Relaxed point defects in ZnSnP2 (P-42c)

Each is one defect in a periodic cell, named by the atoms that it adds and removes. Nearby atoms may have rearranged, and its site needn't be the most stable one. Unless it was free, the lattice is the bulk crystal's, which may come from another functional.

One Zn vacancy (P32Sn16Zn15), relaxed in r2SCAN:
63
Lattice="11.2999 0 0 0 11.2999 0 11.2999 11.2999 11.3219" pbc="T T T"
Sn 2.787 2.791 0.041
Sn 8.471 2.818 0.017
Zn 5.645 5.647 0.006
Zn 11.305 5.653 0.006
Sn 2.863 8.509 0.041
Sn 8.479 8.481 0.017
Zn 0.055 11.328 0.05
Zn 5.595 11.272 0.05
P 4.238 4.352 1.416
P 9.893 4.364 1.419
P 7.057 6.936 1.419
P 12.712 6.947 1.416
P 9.907 10.016 1.425
P 7.042 12.583 1.425
P 4.132 10.091 1.514
P 1.518 12.508 1.514
Sn 11.345 2.791 2.794
Zn 8.475 5.65 2.834
Zn 14.125 5.65 2.833
Sn 5.605 8.509 2.794
Zn 8.475 11.3 2.833
Sn 11.346 8.509 2.871
Sn 5.604 14.091 2.871
P 7.056 4.363 4.248
P 12.712 4.352 4.25
P 9.894 6.937 4.248
P 15.538 6.948 4.25
P 7.043 10.016 4.241
P 12.817 10.091 4.154
P 15.433 12.509 4.154
P 9.907 12.584 4.241
Sn 8.471 8.482 5.65
Sn 14.088 8.509 5.626
Zn 11.354 11.272 5.617
Zn 16.895 11.327 5.617
Sn 8.479 14.118 5.65
Sn 14.162 14.091 5.626
Zn 16.944 5.653 5.66
Zn 11.305 16.947 5.66
P 18.236 7.066 7.078
P 10.025 9.893 7.063
P 15.657 9.89 7.065
P 12.593 12.71 7.065
P 18.224 12.707 7.063
P 10.014 15.533 7.078
P 15.663 15.539 7.076
P 12.586 18.361 7.076
Zn 11.309 8.482 8.493
Zn 16.94 8.481 8.495
Sn 14.125 11.3 8.495
Sn 19.775 11.3 8.495
Zn 11.309 14.118 8.495
Zn 16.941 14.118 8.493
Sn 14.125 16.95 8.494
Sn 19.775 16.95 8.494
P 10.026 12.708 9.926
P 15.657 12.71 9.924
P 12.586 15.539 9.913
P 18.235 15.533 9.91
P 10.014 18.367 9.91
P 15.664 18.361 9.913
P 12.593 21.189 9.924
P 18.224 21.192 9.926
